Relaxed point defects in Sr3Sn4Se7 (C2)

Each is one defect in a periodic cell, named by the atoms that it adds and removes. Nearby atoms may have rearranged, and its site needn't be the most stable one. Unless it was free, the lattice is the bulk crystal's, which may come from another functional.

One Se vacancy (Se27Sn16Sr12, charge +2), relaxed in r2SCAN+rVV10:
55
Lattice="-11.1742 3.0849 -0.0022 0 -12.3397 0 4.3296 -3.0849 11.876" pbc="T T T"
Se -8.982 0.008 0.23
Sr -9.011 -9.239 0.326
Se -8.901 -6.139 0.286
Sr -8.912 -3.083 0.258
Sn -4.7 -9.19 1.109
Sn -4.675 -3.007 1.113
Se -4.79 -6.299 1.248
Se -4.814 -0.129 1.235
Se -0.367 -12.421 2.141
Sn -0.483 -2.899 2.33
Sn -0.5 -9.578 2.41
Se -7.46 -9.249 3.037
Sr -7.333 -6.168 2.977
Se -7.525 -3.064 3.015
Sr -7.354 0.02 2.961
Se -2.886 -9.414 3.784
Sn -2.929 -6.075 3.821
Se -2.894 -3.114 3.767
Sn -3.112 0.022 3.943
Sn 1.455 -12.324 4.72
Se 1.238 -9.47 4.669
Sn 1.42 -6.084 4.705
Se 1.232 -3.187 4.651
Se -5.198 -6.159 5.277
Sr -5.571 -3.084 5.438
Sr -5.546 -9.242 5.468
Se -5.463 0.01 5.477
Se -1.449 -12.317 6.381
Sr -1.304 -9.246 6.417
Se -1.436 -6.14 6.41
Sr -1.301 -3.062 6.419
Se -8.234 -3.179 7.01
Se -8.096 -9.339 7.206
Sn -8.181 -6.173 7.319
Sn -8.195 0.063 7.323
Sn -3.807 -12.265 8.01
Sn -3.747 -6.098 8.012
Se -3.954 -9.394 8.106
Se -3.958 -3.229 8.077
Se 0.675 -9.248 8.783
Se 0.588 -3.074 8.847
Sr 0.472 -12.341 8.878
Sr 0.493 -6.155 8.88
Sn -6.392 -9.2 9.7
Sn -6.305 -3.018 9.704
Se -6.508 -0.204 9.686
Se -6.545 -6.36 9.776
Se -2.077 -12.423 10.6
Se -2.068 -6.261 10.553
Sn -2.186 -9.218 10.71
Sn -2.114 -3.016 10.703
Sr 2.069 -9.273 11.466
Sr 2.137 -3.092 11.504
Se 2.068 -12.337 11.57
Se 2.062 -6.187 11.575

One Se vacancy (Se27Sn16Sr12, charge -2), loosely relaxed in r2SCAN+rVV10:
55
Lattice="-11.1742 3.0849 -0.0022 0 -12.3397 0 4.3296 -3.0849 11.876" pbc="T T T"
Se -8.967 -6.263 0.317
Sr -8.907 -3.176 0.321
Sr -8.987 -9.353 0.358
Se -8.774 -0.088 0.357
Sn -4.765 -3.079 1.132
Sn -4.51 -9.231 1.227
Se -4.775 -6.393 1.205
Se -4.744 -0.223 1.259
Se -0.332 -0.648 2.093
Sn -0.442 -6.179 2.226
Sn -0.704 -3.232 2.298
Se -7.421 -9.312 3.038
Sr -7.333 -6.223 2.952
Se -7.311 -3.146 2.992
Sr -7.3 -0.059 3.013
Se -2.993 -9.109 3.708
Sn -2.952 -6.28 3.737
Se -2.956 -2.877 3.829
Sn -3.009 -0.021 3.883
Sn 1.313 -6.262 4.538
Sn 1.389 -12.477 4.624
Se 1.351 -9.05 4.713
Se 1.262 -2.921 4.69
Se -5.376 -0.052 5.423
Sr -5.564 -9.298 5.496
Sr -5.591 -3.148 5.537
Se -5.716 -6.217 5.669
Sr -1.283 -9.282 6.251
Se -1.418 -12.377 6.375
Se -1.476 -6.206 6.39
Sr -1.292 -3.138 6.411
Sn -8.205 -6.176 7.13
Se -8.148 -9.495 7.168
Sn -8.204 0.002 7.241
Se -8.009 -3.327 7.387
Sn -3.934 -6.177 7.969
Sn -3.798 -12.326 8.085
Se -3.908 -9.471 8.078
Se -3.922 -3.316 8.105
Se 0.329 -9.315 8.839
Sr 0.472 -6.248 8.822
Se 0.633 -3.154 8.808
Sr 0.469 -12.393 8.868
Sn -6.441 -3.175 9.721
Se -6.451 -0.239 9.723
Sn -6.353 -9.244 9.826
Se -6.407 -6.417 9.789
Se -2.114 -12.327 10.533
Sn -2.157 -9.414 10.642
Se -2.001 -6.147 10.61
Sn -2.137 -3.185 10.74
Sr 2.095 -9.36 11.336
Se 2.106 -12.403 11.487
Sr 2.204 -3.134 11.503
Se 2.112 -6.246 11.551

One Sr vacancy (Se28Sn16Sr11, charge -2), relaxed in r2SCAN+rVV10:
55
Lattice="-11.1742 3.0849 -0.0022 0 -12.3397 0 4.3296 -3.0849 11.876" pbc="T T T"
Sr -8.998 -9.267 0.341
Se -8.895 -6.173 0.34
Sr -8.997 -3.095 0.345
Se -8.931 0.001 0.342
Sn -4.678 -9.185 1.041
Sn -4.688 -3.01 1.092
Se -4.777 -6.289 1.239
Se -4.823 -0.112 1.175
Sn -0.511 -9.225 2.139
Se -0.341 -12.557 2.168
Se -0.341 -6.395 2.155
Sn -0.402 -3.021 2.216
Se -7.439 -9.246 3.044
Sr -7.322 -6.175 2.991
Se -7.44 -3.079 3.031
Sr -7.325 0.009 2.983
Se -2.889 -9.335 3.832
Se -2.9 -3.194 3.8
Sn -3.015 -6.113 3.89
Sn -2.987 0.081 3.959
Sn 1.345 -6.134 4.578
Se 1.248 -3.229 4.641
Sn 1.388 -12.269 4.669
Se 1.307 -9.397 4.721
Sr -5.56 -9.27 5.498
Se -5.402 -6.168 5.461
Sr -5.559 -3.079 5.468
Se -5.436 0.004 5.467
Se -1.46 -12.327 6.299
Sr -1.246 -9.296 6.445
Se -1.425 -6.153 6.377
Sr -1.262 -3.039 6.436
Se -8.129 -9.384 7.239
Se -8.092 -3.251 7.21
Sn -8.335 -6.163 7.316
Sn -8.284 0.131 7.347
Sn -3.741 -12.27 8.003
Sn -3.829 -6.103 7.99
Se -3.93 -9.421 8.097
Se -3.965 -3.255 8.056
Se 0.571 -9.235 8.878
Sr 0.491 -6.16 8.867
Se 0.563 -3.067 8.883
Sn -6.515 -9.216 9.597
Sn -6.426 -3.056 9.614
Se -6.468 -6.397 9.723
Se -6.486 -0.225 9.697
Se -2.024 -12.416 10.579
Se -2.063 -6.295 10.592
Sn -2.13 -9.229 10.705
Sn -2.086 -2.928 10.697
Sr 2.161 -9.3 11.482
Se 2.072 -6.172 11.543
Sr 2.159 -3.07 11.494
Se 2.168 -12.345 11.653

One Sn vacancy (Se28Sn15Sr12, charge -2), relaxed in r2SCAN+rVV10:
55
Lattice="-11.1742 3.0849 -0.0022 0 -12.3397 0 4.3296 -3.0849 11.876" pbc="T T T"
Sr -9.001 -9.27 0.333
Sr -8.976 -3.137 0.302
Se -8.909 -0.02 0.31
Se -9.188 -6.195 0.428
Sn -4.766 -3.054 1.022
Sn -4.704 -9.13 1.117
Se -4.697 -6.283 1.332
Se -4.777 -0.127 1.262
Sn -0.324 -9.225 2.127
Se -0.312 -6.363 2.128
Se -0.359 -12.557 2.155
Sn -0.47 -3.046 2.241
Sr -7.311 -6.182 2.913
Se -7.463 -9.256 3.037
Se -7.451 -3.092 3.006
Sr -7.329 -0.005 2.972
Sn -3.112 -6.182 3.751
Se -2.897 -3.227 3.785
Se -3.007 -9.394 3.852
Sn -3.095 0.103 3.873
Sn 1.352 -12.275 4.6
Se 1.281 -9.389 4.639
Sn 1.324 -6.135 4.555
Se 1.255 -3.233 4.648
Se -5.422 -6.169 5.419
Sr -5.588 -9.254 5.528
Sr -5.542 -3.107 5.457
Se -5.469 -0.008 5.487
Se -1.426 -12.321 6.407
Sr -1.296 -9.238 6.403
Se -1.357 -6.151 6.449
Sr -1.286 -3.092 6.389
Se -8.157 -9.402 7.206
Se -8.084 -3.234 7.217
Sn -8.193 -6.149 7.297
Sn -8.196 0.061 7.287
Sn -3.705 -6.126 8.03
Sn -3.741 -12.218 8.096
Se -3.912 -9.392 8.127
Se -3.93 -3.248 8.084
Se 0.65 -9.256 8.814
Sr 0.449 -12.321 8.906
Sr 0.485 -6.192 8.903
Se 0.594 -3.08 8.858
Sn -6.393 -3.071 9.627
Sn -6.293 -9.221 9.699
Se -6.475 -6.379 9.708
Se -6.5 -0.218 9.702
Se -2.071 -12.4 10.62
Se -2.053 -6.133 10.588
Sn -2.136 -3.052 10.72
Se 2.061 -12.343 11.546
Sr 2.163 -9.271 11.507
Se 2.082 -6.176 11.544
Sr 2.167 -3.094 11.536

One interstitial Se atom (Se29Sn16Sr12, charge -2), relaxed in r2SCAN+rVV10:
57
Lattice="-11.1742 3.0849 -0.0022 0 -12.3397 0 4.3296 -3.0849 11.876" pbc="T T T"
Se -8.299 -6.131 0.15
Sr -8.858 -3.116 0.326
Se -0.101 -10.139 0.443
Se -9.087 0.013 0.383
Sr -9.161 -9.192 0.467
Sn -5.047 -9.254 1.04
Sn -4.581 -3.069 1.128
Se -4.883 0.194 1.185
Se -4.601 -5.907 1.295
Se -0.244 -6.298 2.075
Sn -0.367 -3.148 2.207
Se -0.532 -0.415 2.486
Sn -0.59 -9.022 2.697
Sr -7.171 -6.217 2.957
Se -7.355 -3.107 3.011
Sr -7.364 -0.02 2.951
Se -7.581 -9.301 3.163
Se -3.293 -9.616 3.754
Sn -2.974 -6.148 3.84
Se -2.933 -3.378 3.79
Sn -3.128 -0.017 3.826
Sn 1.431 -6.158 4.568
Se 1.27 -3.357 4.638
Sn 1.347 -12.386 4.767
Se 1.524 -9.538 4.789
Se -5.286 -6.208 5.457
Sr -5.525 -3.114 5.468
Sr -5.668 -9.295 5.601
Se -5.732 -0.035 5.594
Sr -1.243 -9.265 6.201
Se -1.601 -12.345 6.295
Sr -1.284 -3.102 6.34
Se -1.341 -6.173 6.354
Sn -8.073 -6.171 7.192
Se -8.043 -3.267 7.156
Sn -8.119 0.026 7.305
Se -8.109 -9.461 7.401
Sn -3.901 -12.265 7.989
Se -3.737 -9.385 7.978
Sn -3.744 -6.185 7.982
Se -3.915 -3.269 8.054
Se 0.76 -9.203 8.601
Sr 0.259 -12.284 8.752
Sr 0.576 -6.121 8.811
Se 0.358 -3.039 8.937
Sn -6.393 -3.121 9.666
Se -6.523 -0.342 9.682
Sn -6.127 -9.229 9.789
Se -6.335 -6.442 9.766
Se -2.342 -12.554 10.487
Se -1.913 -6.275 10.556
Sn -2.135 -3.009 10.612
Sn -1.736 -9.101 10.666
Se 1.381 -12.106 11.412
Sr 2.236 -9.235 11.417
Se 2.123 -6.098 11.488
Sr 2.114 -2.882 11.554

One interstitial Sr atom (Se28Sn16Sr13, charge +2), loosely relaxed in r2SCAN+rVV10:
57
Lattice="-11.1742 3.0849 -0.0022 0 -12.3397 0 4.3296 -3.0849 11.876" pbc="T T T"
Sr -11.163 -7.263 -0.002
Se -8.908 -0.172 0.32
Sr -8.753 -9.543 0.37
Se -8.512 -6.265 0.404
Sr -8.95 -3.235 0.363
Sn -4.836 -9.261 1.132
Sn -4.758 -3.122 1.186
Se -4.757 -6.371 1.282
Se -4.885 -0.222 1.29
Se -0.308 -12.571 2.074
Se -0.318 -6.245 2.232
Sn -0.486 -3.071 2.183
Sn -0.492 -8.899 2.709
Sr -7.353 -0.079 3.044
Se -7.49 -9.308 3.102
Sr -7.259 -6.214 3.109
Se -7.42 -3.136 3.071
Se -2.904 -9.051 3.831
Se -2.913 -2.947 3.762
Sn -3.047 -6.111 3.931
Sn -3.08 -0.054 3.861
Sn 1.291 -12.328 4.497
Se 1.227 -9.32 4.737
Sn 1.418 -6.04 4.666
Se 1.254 -3.155 4.703
Sr -5.514 -9.279 5.417
Se -5.354 -6.174 5.548
Sr -5.534 -3.089 5.5
Se -5.393 -0.02 5.483
Se -1.539 -12.328 6.36
Se -1.397 -6.155 6.365
Sr -1.325 -3.08 6.376
Sr -1.308 -9.243 6.463
Se -8.079 -9.298 7.092
Se -8.075 -3.122 7.241
Sn -8.194 -6.01 7.287
Sn -8.234 0.002 7.265
Sn -3.848 -12.364 7.991
Sn -3.734 -6.09 7.987
Se -3.929 -9.201 8.052
Se -3.942 -3.064 8.12
Sr 0.449 -12.382 8.742
Se 0.668 -9.282 8.814
Se 0.576 -3.134 8.758
Sr 0.485 -6.222 8.855
Sn -6.358 -8.952 9.134
Se -6.477 -6.275 9.634
Sn -6.418 -3.043 9.703
Se -6.542 -0.23 9.824
Se -2.018 -12.532 10.547
Se -2.018 -6.342 10.615
Sn -1.955 -9.28 10.734
Sn -2.171 -3.17 10.692
Se 1.7 -12.422 11.456
Sr 2.167 -9.387 11.535
Sr 1.875 -3.343 11.473
Se 2.07 -6.319 11.575

One interstitial Sn atom (Se28Sn17Sr12, charge +4), relaxed in r2SCAN+rVV10:
57
Lattice="-11.1742 3.0849 -0.0022 0 -12.3397 0 4.3296 -3.0849 11.876" pbc="T T T"
Sr -8.758 -9.529 0.251
Se -8.776 -6.301 0.278
Sr -8.989 -3.217 0.305
Se -8.958 -0.195 0.264
Sn -0.073 -10.29 0.557
Sn -4.786 -9.261 1.18
Sn -4.807 -3.098 1.203
Se -4.794 -6.436 1.251
Se -4.845 -0.271 1.29
Se -0.274 -12.573 1.985
Sn -0.641 -3.128 2.006
Se -0.36 -6.138 2.155
Sn -0.511 -8.661 2.836
Se -7.408 -9.331 3.005
Sr -7.3 -6.233 3.018
Se -7.427 -3.16 3.03
Sr -7.347 -0.098 2.976
Se -2.931 -2.994 3.725
Se -2.895 -9.078 3.794
Sn -3.1 -0.107 3.822
Sn -3.128 -6.12 3.962
Sn 1.451 -12.464 4.563
Se 1.244 -9.086 4.717
Sn 1.514 -6.096 4.765
Se 1.375 -2.97 4.801
Sr -5.53 -9.309 5.431
Se -5.382 -0.047 5.434
Se -5.479 -6.215 5.545
Sr -5.548 -3.123 5.49
Sr -1.304 -3.127 6.339
Se -1.54 -12.375 6.384
Se -1.437 -6.202 6.357
Sr -1.32 -9.296 6.459
Se -8.058 -9.359 7.116
Se -8.123 -3.178 7.176
Sn -8.276 0.049 7.195
Sn -8.143 -6.012 7.365
Sn -3.837 -12.354 7.921
Se -3.921 -9.502 8.047
Sn -3.755 -6.135 8.007
Se -3.888 -3.3 8.086
Sr 0.498 -12.437 8.723
Se 0.571 -3.167 8.742
Sr 0.462 -6.236 8.847
Se 0.559 -9.325 8.892
Sn -6.318 -9.133 9.291
Se -6.527 -5.81 9.671
Sn -6.276 -3.096 9.689
Se -6.563 -11.772 10.084
Se -1.908 -12.277 10.55
Sn -1.915 -9.487 10.633
Se -2.054 -6.128 10.591
Sn -2.168 -3.328 10.654
Sr 1.929 -3.303 11.435
Se 1.949 -12.465 11.479
Sr 2.149 -9.365 11.516
Se 2.083 -6.307 11.608

One interstitial Sn atom (Se28Sn17Sr12, charge +2), relaxed in r2SCAN+rVV10:
57
Lattice="-11.1742 3.0849 -0.0022 0 -12.3397 0 4.3296 -3.0849 11.876" pbc="T T T"
Se -8.852 -6.109 0.248
Sr -8.913 -2.978 0.261
Se -8.956 0.082 0.28
Sr -9.019 -9.192 0.354
Sn -4.867 -9.236 1.156
Se -4.687 -6.29 1.209
Sn -4.801 -3.018 1.212
Se -4.784 -0.093 1.243
Se -0.481 -5.738 1.946
Sn -0.982 -9.59 2.029
Se -0.434 -12.149 2.125
Sn -0.54 -3.024 2.116
Sn -10.065 -4.659 2.885
Se -7.125 -3.09 2.866
Se -7.384 -9.286 2.996
Sr -7.133 -6.222 2.97
Sr -7.307 -0.031 2.964
Se -3.018 -9.469 3.784
Sn -3.027 -6.083 3.762
Se -2.946 -3.221 3.766
Sn -3.128 -0.05 3.878
Sn 1.413 -12.415 4.697
Se 1.298 -3.225 4.714
Se 1.438 -9.674 4.871
Sn 1.319 -5.861 5.13
Sr -5.582 -9.278 5.51
Se -5.354 -6.19 5.488
Sr -5.54 -3.117 5.515
Se -5.449 -0.023 5.51
Se -1.4 -12.353 6.339
Se -1.156 -6.168 6.307
Sr -1.262 -9.287 6.355
Sr -1.293 -3.091 6.375
Se -8.138 -9.354 7.195
Se -8.165 -3.165 7.196
Sn -8.171 -6.219 7.281
Sn -8.171 0.06 7.343
Sn -3.808 -12.322 7.978
Sn -3.864 -6.082 8.039
Se -3.872 -9.456 8.067
Se -3.864 -3.278 8.095
Sr 0.435 -12.364 8.844
Se 0.602 -9.281 8.798
Se 0.575 -3.093 8.833
Sr 0.495 -6.192 8.953
Se -6.306 -6.402 9.64
Sn -6.233 -9.244 9.656
Se -6.452 -0.174 9.709
Sn -6.361 -2.98 9.828
Se -2.078 -12.436 10.611
Se -2.042 -6.274 10.596
Sn -2.101 -9.179 10.676
Sn -2.136 -3.01 10.663
Sr 2.211 -9.268 11.362
Se 2.299 -6.184 11.482
Sr 2.147 -3.148 11.462
Se 2.085 -12.384 11.554

Se in place of one Sn atom (Se29Sn15Sr12, charge +2), loosely relaxed in r2SCAN+rVV10:
56
Lattice="-11.1742 3.0849 -0.0022 0 -12.3397 0 4.3296 -3.0849 11.876" pbc="T T T"
Sr -9.019 -9.264 0.344
Se -8.902 -0.002 0.349
Se -8.892 -6.166 0.383
Sr -9.016 -3.09 0.405
Sn -4.495 -9.14 1.262
Se -4.741 -6.315 1.262
Sn -4.521 -3.011 1.254
Se -4.732 -0.169 1.268
Se -0.327 -12.581 2.162
Sn -0.303 -9.218 2.177
Se -0.366 -6.416 2.185
Sn -0.319 -3.035 2.203
Sr -7.292 -6.179 3.046
Sr -7.313 -0.007 3.024
Se -7.537 -9.255 3.106
Se -7.489 -3.096 3.108
Se -3.021 -9.328 3.661
Se -2.971 -3.153 3.73
Sn -3.047 -6.108 3.831
Sn -3.179 0.011 3.775
Sn 1.324 -12.285 4.569
Se 1.222 -9.406 4.638
Sn 1.36 -6.103 4.588
Se 1.206 -3.239 4.627
Sr -5.596 -9.296 5.503
Sr -5.578 -3.04 5.542
Se -5.388 0.007 5.476
Se -5.369 -6.165 5.598
Sr -1.315 -9.239 6.351
Se -1.603 -6.157 6.449
Sr -1.312 -3.072 6.382
Se -1.538 -12.322 6.51
Se -8.121 -3.246 7.249
Se -8.085 -9.414 7.252
Sn -8.224 -6.109 7.278
Sn -8.137 0.044 7.318
Sn -3.832 -6.169 8.026
Se -3.425 -12.346 8.085
Se -3.929 -8.806 8.1
Se -3.95 -3.513 8.154
Se 0.549 -9.247 8.827
Se 0.585 -3.075 8.826
Sr 0.533 -12.337 8.889
Sr 0.448 -6.16 8.867
Sn -6.37 -9.193 9.601
Se -6.386 -6.377 9.631
Se -6.395 -0.255 9.614
Sn -6.467 -3.041 9.668
Se -2.269 -12.401 10.246
Se -2.256 -6.217 10.416
Sn -2.158 -9.171 10.731
Sn -2.193 -3.172 10.695
Se 2.076 -12.319 11.546
Sr 2.21 -9.244 11.485
Se 2.055 -6.159 11.515
Sr 2.237 -3.083 11.477

Sn in place of one Se atom (Se27Sn17Sr12, charge -2), loosely relaxed in r2SCAN+rVV10:
56
Lattice="-11.1742 3.0849 -0.0022 0 -12.3397 0 4.3296 -3.0849 11.876" pbc="T T T"
Sr -8.959 -3.094 0.333
Sr -9.018 -9.252 0.381
Se -9.015 -6.172 0.438
Se -8.832 0.013 0.417
Sn -4.66 -9.181 1.173
Se -4.782 -6.285 1.228
Sn -4.695 -3.014 1.152
Se -4.749 -0.112 1.252
Sn -0.302 -9.164 2.137
Se -0.377 -12.437 2.184
Sn -0.47 -6.202 2.206
Sn -0.439 -3.204 2.172
Se -7.408 -9.245 3.026
Sr -7.311 -6.16 3.004
Se -7.323 -3.075 3
Sr -7.283 0.003 3.034
Sn -2.877 -6.11 3.729
Se -3.023 -9.389 3.766
Se -2.943 -3.158 3.769
Sn -2.972 0.075 3.826
Sn 1.288 -12.283 4.49
Sn 1.325 -6.099 4.483
Se 1.322 -9.397 4.703
Se 1.301 -3.161 4.688
Sr -5.577 -9.258 5.51
Sr -5.544 -3.1 5.51
Se -5.429 -0.005 5.515
Se -5.683 -6.174 5.687
Se -1.423 -12.317 6.349
Sr -1.314 -9.229 6.301
Sr -1.29 -3.083 6.349
Se -1.485 -6.142 6.396
Sn -8.091 -6.122 7.208
Sn -8.217 0.041 7.217
Se -8.095 -9.415 7.269
Se -7.994 -3.238 7.372
Sn -3.846 -12.278 7.999
Sn -3.849 -6.098 8
Se -3.929 -9.419 8.098
Se -3.912 -3.243 8.108
Sr 0.468 -6.177 8.822
Se 0.585 -3.081 8.823
Sr 0.446 -12.329 8.853
Se 0.291 -9.249 8.915
Sn -6.441 -9.241 9.672
Se -6.472 -6.415 9.725
Sn -6.456 -3.089 9.681
Se -6.455 -0.217 9.719
Se -2.084 -12.411 10.605
Se -2.023 -6.24 10.603
Sn -2.073 -9.219 10.667
Sn -2.161 -3.026 10.757
Sr 2.099 -9.262 11.387
Se 2.069 -12.351 11.502
Se 2.098 -6.165 11.5
Sr 2.194 -3.091 11.504

Sn in place of one Sr atom (Se28Sn17Sr11, charge +2), relaxed in r2SCAN+rVV10:
56
Lattice="-11.1742 3.0849 -0.0022 0 -12.3397 0 4.3296 -3.0849 11.876" pbc="T T T"
Se -8.92 -6.161 0.286
Se -8.884 0.01 0.283
Sr -9.002 -9.255 0.354
Sr -9.024 -3.085 0.35
Sn -4.63 -9.199 1.105
Sn -4.652 -3.031 1.09
Se -4.762 -6.306 1.303
Se -4.754 -0.121 1.287
Se -0.379 -6.476 2.174
Se -0.368 -0.311 2.164
Sn -0.468 -9.249 2.312
Sn -0.493 -3.082 2.309
Sr -7.343 -6.163 3
Sr -7.332 0.007 3.001
Se -7.548 -9.238 3.1
Se -7.561 -3.079 3.087
Se -2.863 -9.316 3.837
Sn -3.03 -6.106 3.845
Se -2.883 -3.139 3.799
Sn -3.009 0.069 3.859
Sn 1.312 -12.29 4.602
Sn 1.305 -6.108 4.597
Se 1.181 -9.444 4.66
Se 1.235 -3.268 4.654
Se -5.35 -6.16 5.447
Sr -5.538 -9.24 5.472
Sr -5.567 -3.077 5.453
Se -5.315 0.01 5.451
Se -1.491 -12.272 6.379
Sn -1.27 -9.269 6.356
Se -1.502 -6.182 6.384
Sr -1.283 -3.063 6.421
Se -8.093 -9.397 7.192
Se -8.095 -3.231 7.205
Sn -8.157 -6.087 7.325
Sn -8.139 0.093 7.292
Sn -3.811 -12.221 8.011
Sn -3.811 -6.095 7.99
Se -3.916 -9.379 8.111
Se -3.956 -3.237 8.078
Sr 0.475 -12.324 8.842
Se 0.665 -9.248 8.77
Sr 0.467 -6.182 8.843
Se 0.721 -3.08 8.762
Sn -6.372 -9.233 9.598
Sn -6.365 -3.052 9.574
Se -6.5 -6.329 9.693
Se -6.468 -0.144 9.688
Se -2.063 -12.483 10.608
Se -2.083 -6.309 10.592
Sn -2.203 -9.187 10.742
Sn -2.181 -3.023 10.769
Se 2.036 -12.338 11.532
Sr 2.151 -9.261 11.517
Sr 2.164 -3.093 11.506
Se 2.041 -6.171 11.552
